Relaxed crystal structures

TiTa2Nb2 (C2/m), relaxed in r2SCAN:
{"group": "C2/m", "cell": {"a": 13.615, "b": 4.642, "c": 2.851, "beta": 98.08}, "sites": [["Ti", "2a", 0, 0, 0], ["Ta", "4i", 0.2001, 0, 0.7699], ["Nb", "4i", 0.4013, 0, 0.5837]]}

TiTa2Nb2 (C2/m), relaxed in PBEsol:
{"group": "C2/m", "cell": {"a": 13.507, "b": 4.602, "c": 2.823, "beta": 98.41}, "sites": [["Ti", "2a", 0, 0, 0], ["Ta", "4i", 0.1995, 0, 0.7749], ["Nb", "4i", 0.4014, 0, 0.5855]]}

TiTa2Nb2 (R-3m), relaxed in r2SCAN:
{"group": "R-3m", "cell": {"a": 4.69, "c": 14.041}, "sites": [["Ti", "3a", 0, 0, 0], ["Ta", "6c", 0, 0, 0.2038], ["Nb", "6c", 0, 0, 0.4035]]}
